Relaxed structures from a DFT study of O2 on Se's site in free-standing monolayer 1T-SnSe2

They can include metastable forms and reference structures, such as a clean host or a free molecule. Learned potentials proposed many of the starting structures, and made any amorphous part.

A slab (O2Se71Sn36), relaxed in HSE06:
109
Lattice="22.9362 0 0 -11.4681 19.8634 0 0 0 19" pbc="T T F"
Se 20.97 1.186 7.522
Se 1.99 1.096 7.623
Se 0.015 4.558 7.579
Se 19.101 4.478 7.731
Se 17.158 1.12 7.809
Se 3.834 4.431 7.769
Se -1.929 7.811 7.806
Se 1.935 7.801 7.812
Se 5.729 1.079 7.906
Se 7.646 4.399 7.9
Se 11.465 4.397 7.931
Se 15.276 4.426 7.866
Se 5.74 7.733 7.88
Se 9.557 7.715 7.923
Se 13.373 7.726 7.91
Se 17.188 7.768 7.866
Se -3.835 11.089 7.935
Se 0.001 11.097 7.923
Se 3.834 11.079 7.938
Se 15.285 11.063 7.946
Se 9.556 1.09 7.975
Se 13.391 1.084 7.968
Se 7.646 11.031 7.958
Se 11.464 11.023 7.955
Se 9.553 14.335 8.029
Se -5.752 14.372 7.993
Se -1.916 14.383 7.992
Se 1.925 14.38 8.001
Se 5.752 14.371 8.016
Se 13.361 14.357 7.992
Se -7.695 17.63 7.965
Se 3.869 17.648 8.017
Se 11.366 17.628 8.009
Se -3.839 17.663 7.998
Se 0.011 17.667 8.014
Se 7.748 17.625 8.057
Sn -0.024 0.263 9.122
Sn -1.772 3.321 9.134
Sn 19.17 0.129 9.239
Sn 1.771 3.286 9.168
Sn 17.259 3.35 9.348
Sn 0.001 6.671 9.29
Sn 3.758 0.017 9.428
Sn 5.668 3.314 9.406
Sn -3.802 6.621 9.351
Sn 3.79 6.59 9.371
Sn 15.309 6.621 9.437
Sn 7.616 0.012 9.533
Sn 15.347 0.013 9.525
Sn 9.539 3.306 9.498
Sn 13.402 3.31 9.48
Sn 7.627 6.601 9.458
Sn 11.471 6.603 9.481
Sn -5.734 9.94 9.477
Sn 5.714 9.9 9.486
Sn 9.554 9.899 9.511
Sn 13.394 9.909 9.495
Sn -1.913 9.962 9.454
Sn 1.912 9.955 9.457
Sn -3.835 13.268 9.542
Sn 0.001 13.268 9.54
Sn 15.268 13.26 9.54
Sn 13.301 16.597 9.547
Sn 11.479 0.012 9.556
Sn 7.632 13.188 9.568
Sn 11.489 13.186 9.552
Sn 3.835 13.258 9.552
Sn -5.77 16.574 9.558
Sn -1.92 16.573 9.571
Sn 1.931 16.572 9.58
Sn 5.781 16.568 9.612
Sn 9.581 16.433 9.669
O -0.013 2.288 9.852
O 9.668 19.659 10.272
Se 19.296 2.27 10.803
Se -1.826 5.429 10.818
Se 1.809 5.412 10.833
Se 3.62 2.259 10.882
Se -9.793 18.994 10.923
Se 7.563 2.235 11.04
Se 15.39 2.253 11.005
Se 5.674 5.499 10.978
Se 9.539 5.51 11.041
Se 13.409 5.513 11.028
Se 17.259 5.509 10.951
Se -3.795 8.786 10.989
Se -0.003 8.802 10.966
Se 3.777 8.753 10.999
Se 7.623 8.783 11.046
Se 15.316 8.792 11.036
Se 5.925 18.87 11.022
Se 11.478 2.231 11.075
Se 11.477 8.791 11.055
Se -5.743 12.135 11.082
Se -1.915 12.134 11.074
Se 1.911 12.129 11.079
Se 5.706 12.062 11.098
Se 9.562 12.07 11.105
Se 13.403 12.07 11.096
Se -7.696 15.505 11.106
Se -3.845 15.469 11.118
Se 0 15.463 11.125
Se 3.839 15.467 11.141
Se -5.821 18.808 11.071
Se -1.928 18.788 11.114
Se 1.962 18.793 11.116
Se 7.607 15.328 11.175
Se 11.539 15.317 11.165
Se 9.711 18.325 11.478

A slab (O2Se71Sn36, charge +2), relaxed in rev-vdW-DF2:
109
Lattice="23.0873 0 0 -11.5437 19.9942 0 0 0 19" pbc="T T F"
Se 1.975 1.075 7.539
Se 20.999 1.192 7.463
Se 0.008 4.62 7.564
Se 5.918 1.17 7.73
Se 19.184 4.539 7.714
Se 17.207 1.123 7.796
Se 3.869 4.444 7.796
Se -1.951 7.881 7.846
Se 11.543 4.439 7.945
Se 7.722 4.466 7.899
Se 15.355 4.466 7.878
Se 13.451 7.778 7.945
Se 17.285 7.839 7.901
Se 1.955 7.855 7.878
Se 9.654 1.099 7.969
Se 13.459 1.097 7.98
Se 5.769 7.781 7.961
Se 9.609 7.766 7.969
Se 7.682 11.092 8.028
Se 11.535 11.063 7.98
Se 15.38 11.145 7.998
Se -3.87 11.177 8
Se 0.008 11.169 8.001
Se 3.865 11.152 8.034
Se 9.615 14.369 8.012
Se 13.449 14.449 8.029
Se -7.836 17.744 8.023
Se 11.476 17.74 8.026
Se -3.868 17.756 8.012
Se -5.81 14.479 8.058
Se -1.929 14.467 8.058
Se 1.946 14.466 8.077
Se 5.801 14.46 8.092
Se 7.813 17.743 8.068
Se 0.013 17.772 8.057
Se 3.887 17.764 8.055
Sn -0.117 0.34 8.981
Sn 4.016 0.117 9.133
Sn -1.844 3.391 9.115
Sn 1.757 3.321 9.172
Sn 19.188 0.128 9.268
Sn 5.765 3.373 9.4
Sn 17.339 3.387 9.385
Sn -3.845 6.684 9.416
Sn -0.011 6.727 9.364
Sn 9.622 3.339 9.54
Sn 13.479 3.342 9.54
Sn 3.806 6.639 9.481
Sn 15.4 6.669 9.509
Sn -3.797 19.99 9.544
Sn 11.568 0.01 9.623
Sn 15.403 0.025 9.575
Sn 11.543 6.649 9.559
Sn 7.679 6.651 9.555
Sn 9.605 9.944 9.601
Sn -5.774 10.004 9.574
Sn -1.93 10.03 9.559
Sn 1.922 10.019 9.587
Sn 5.748 9.966 9.62
Sn 13.482 9.957 9.579
Sn 11.55 13.207 9.598
Sn 15.38 13.319 9.644
Sn 9.663 16.474 9.622
Sn 13.366 16.591 9.648
Sn -3.851 13.349 9.654
Sn 0.004 13.346 9.662
Sn 3.852 13.341 9.686
Sn 7.679 13.267 9.665
Sn -5.78 16.673 9.656
Sn -1.916 16.668 9.658
Sn 1.941 16.674 9.68
Sn 5.798 16.68 9.69
O -0.066 2.299 9.823
O 9.74 19.848 10.335
Se 19.417 2.27 10.845
Se 3.479 2.023 10.869
Se -1.851 5.444 10.898
Se 1.814 5.396 10.936
Se 17.367 5.537 11.049
Se 7.577 2.229 11.084
Se 15.486 2.264 11.099
Se 5.683 5.469 11.1
Se 13.492 5.548 11.14
Se -3.827 8.838 11.123
Se -0.01 8.835 11.111
Se -5.892 19.002 11.057
Se 5.966 18.994 11.128
Se 11.537 2.247 11.176
Se 9.595 5.531 11.156
Se 3.801 8.803 11.168
Se 7.668 8.826 11.203
Se 15.409 8.85 11.165
Se 11.546 8.853 11.184
Se -5.785 12.226 11.233
Se -1.93 12.21 11.231
Se 9.623 12.162 11.227
Se 13.468 12.163 11.216
Se -1.942 18.917 11.222
Se 1.978 18.925 11.237
Se 1.921 12.205 11.251
Se 5.767 12.181 11.268
Se 11.56 15.386 11.273
Se 7.739 15.547 11.28
Se -7.762 15.639 11.25
Se -3.87 15.583 11.261
Se 0.002 15.569 11.272
Se 3.88 15.58 11.29
Se -10.513 19.096 11.314
Se 10.266 18.606 11.537

A slab (O2Se71Sn36, charge +1, net moment 1 μB), relaxed in rev-vdW-DF2:
109
Lattice="23.0873 0 0 -11.5437 19.9942 0 0 0 19" pbc="T T F"
Se 21.066 1.203 7.509
Se 2.038 1.117 7.598
Se 0.012 4.624 7.583
Se 17.234 1.125 7.842
Se 3.883 4.471 7.822
Se 19.204 4.526 7.754
Se 15.358 4.454 7.928
Se 17.293 7.83 7.929
Se -1.949 7.89 7.857
Se 1.963 7.875 7.883
Se 5.786 1.082 7.963
Se 13.457 1.089 8.048
Se 7.697 4.42 7.988
Se 11.529 4.418 8.018
Se 9.612 7.748 8.007
Se 5.783 7.787 7.976
Se 13.45 7.768 7.985
Se 7.693 11.093 8.041
Se 11.537 11.065 8.009
Se 15.388 11.132 8.019
Se -3.864 11.18 8.019
Se 0.013 11.187 8.019
Se 3.869 11.159 8.045
Se 9.619 14.387 8.028
Se 13.459 14.421 8.031
Se -7.738 17.728 8.006
Se 11.466 17.735 7.963
Se 9.613 1.09 8.074
Se -5.79 14.473 8.077
Se -1.923 14.483 8.1
Se 1.947 14.478 8.111
Se 5.793 14.458 8.101
Se 7.799 17.744 8.067
Se -3.861 17.774 8.099
Se 0.01 17.78 8.123
Se 3.887 17.763 8.096
Sn -0.027 0.304 9.058
Sn 1.777 3.335 9.195
Sn -1.799 3.372 9.159
Sn 19.263 0.135 9.282
Sn 17.365 3.378 9.425
Sn -3.832 6.675 9.435
Sn -0.002 6.732 9.362
Sn 3.792 0.015 9.458
Sn 5.703 3.332 9.514
Sn 3.812 6.642 9.488
Sn 15.407 6.664 9.543
Sn 15.434 0.019 9.622
Sn 9.598 3.325 9.637
Sn 13.484 3.332 9.599
Sn 7.674 6.637 9.59
Sn 11.542 6.641 9.606
Sn 9.614 9.949 9.623
Sn -5.77 10.005 9.596
Sn -1.926 10.035 9.57
Sn 1.926 10.027 9.595
Sn 5.754 9.967 9.629
Sn 13.484 9.963 9.605
Sn 11.566 13.242 9.619
Sn 9.665 16.522 9.632
Sn 13.392 16.677 9.583
Sn 7.669 0.006 9.671
Sn 11.552 0.01 9.698
Sn 3.863 13.346 9.705
Sn 7.692 13.271 9.674
Sn 15.376 13.335 9.654
Sn -3.854 13.355 9.68
Sn 0.005 13.356 9.692
Sn -5.798 16.677 9.691
Sn -1.927 16.678 9.724
Sn 1.946 16.681 9.726
Sn 5.82 16.679 9.709
O -0.022 2.315 9.874
O 9.772 19.824 10.344
Se 19.446 2.274 10.886
Se 1.811 5.429 10.948
Se -1.834 5.461 10.916
Se 3.567 2.239 10.987
Se -10.021 19.129 11.013
Se 15.51 2.262 11.143
Se 5.688 5.518 11.142
Se 17.379 5.536 11.081
Se -3.819 8.837 11.136
Se -0.007 8.845 11.115
Se 6.009 18.991 11.146
Se 7.585 2.248 11.208
Se 11.554 2.247 11.248
Se 9.597 5.545 11.214
Se 13.504 5.549 11.184
Se 3.803 8.808 11.174
Se 7.676 8.838 11.218
Se 15.414 8.847 11.189
Se 11.552 8.853 11.212
Se -5.786 12.217 11.247
Se 9.636 12.163 11.241
Se 13.478 12.156 11.233
Se 11.607 15.433 11.25
Se -7.78 15.623 11.241
Se -5.907 18.943 11.214
Se -1.929 12.205 11.251
Se 1.929 12.208 11.266
Se 5.771 12.164 11.274
Se 7.728 15.49 11.279
Se -3.878 15.57 11.301
Se 0.008 15.566 11.317
Se 3.894 15.581 11.315
Se -1.948 18.912 11.302
Se 1.995 18.924 11.288
Se 10.042 18.459 11.491

A slab (O2Se71Sn36), relaxed in rev-vdW-DF2:
109
Lattice="23.0873 0 0 -11.5437 19.9942 0 0 0 19" pbc="T T F"
Se 21.101 1.203 7.499
Se 2.021 1.111 7.597
Se 0.016 4.6 7.564
Se 19.221 4.519 7.719
Se 17.252 1.132 7.79
Se 3.869 4.465 7.758
Se -1.945 7.872 7.807
Se 1.952 7.862 7.809
Se 5.769 1.078 7.908
Se 7.698 4.422 7.901
Se 11.541 4.421 7.933
Se 15.373 4.456 7.865
Se 5.779 7.785 7.876
Se 9.621 7.757 7.918
Se 13.462 7.775 7.911
Se 17.301 7.827 7.871
Se 7.697 11.096 7.945
Se 11.542 11.087 7.944
Se -3.862 11.166 7.947
Se 0.002 11.174 7.931
Se 3.86 11.155 7.939
Se 9.619 1.093 7.984
Se 13.476 1.085 7.974
Se 15.388 11.14 7.953
Se 9.616 14.413 7.992
Se -5.789 14.465 8.005
Se -1.929 14.478 8.006
Se 1.936 14.474 8.009
Se 5.788 14.464 8.006
Se 13.453 14.452 7.99
Se -7.743 17.736 7.963
Se 7.793 17.732 8.025
Se 11.448 17.734 7.976
Se -3.863 17.776 8.01
Se 0.011 17.781 8.026
Se 3.892 17.762 8.017
Sn -0.016 0.269 9.106
Sn 19.281 0.133 9.236
Sn 1.787 3.317 9.185
Sn -1.786 3.354 9.151
Sn 0.002 6.723 9.32
Sn 5.704 3.334 9.442
Sn 17.373 3.377 9.377
Sn 3.816 6.636 9.404
Sn -3.828 6.668 9.391
Sn 3.776 0.015 9.461
Sn 9.601 3.327 9.541
Sn 13.49 3.332 9.52
Sn 7.677 6.643 9.493
Sn 11.547 6.644 9.518
Sn 15.41 6.665 9.478
Sn -5.772 10.007 9.527
Sn -1.926 10.03 9.501
Sn 1.927 10.023 9.498
Sn 5.752 9.965 9.519
Sn 9.617 9.96 9.538
Sn 13.483 9.972 9.533
Sn 7.664 0.012 9.58
Sn 11.555 0.011 9.604
Sn 15.45 0.014 9.562
Sn 3.864 13.346 9.592
Sn 7.684 13.269 9.586
Sn 11.565 13.265 9.574
Sn 15.367 13.347 9.588
Sn -3.86 13.355 9.594
Sn 0.003 13.356 9.589
Sn 9.645 16.528 9.647
Sn -5.81 16.683 9.605
Sn -1.933 16.681 9.623
Sn 1.946 16.681 9.627
Sn 5.823 16.675 9.636
Sn 13.388 16.704 9.578
O -0.013 2.304 9.892
O 9.73 19.809 10.319
Se 3.636 2.282 10.948
Se 19.429 2.284 10.855
Se 1.82 5.447 10.897
Se -1.834 5.462 10.885
Se 17.372 5.543 11.025
Se 0 8.861 11.045
Se -9.888 19.122 10.982
Se 7.609 2.253 11.122
Se 15.499 2.271 11.078
Se 5.712 5.538 11.051
Se 9.602 5.549 11.118
Se 13.497 5.55 11.105
Se -3.819 8.842 11.073
Se 3.804 8.81 11.074
Se 7.676 8.845 11.116
Se 15.412 8.849 11.118
Se 11.55 8.85 11.127
Se 5.995 18.994 11.083
Se 11.555 2.248 11.157
Se 5.753 12.142 11.168
Se 13.48 12.148 11.172
Se -5.783 12.215 11.172
Se -1.926 12.214 11.162
Se 1.931 12.21 11.161
Se 9.625 12.151 11.165
Se 7.674 15.435 11.224
Se 11.596 15.422 11.22
Se -7.756 15.61 11.189
Se -3.873 15.572 11.208
Se 0.004 15.566 11.212
Se 3.876 15.572 11.218
Se -5.868 18.932 11.152
Se -1.941 18.913 11.202
Se 1.985 18.917 11.2
Se 9.816 18.437 11.501
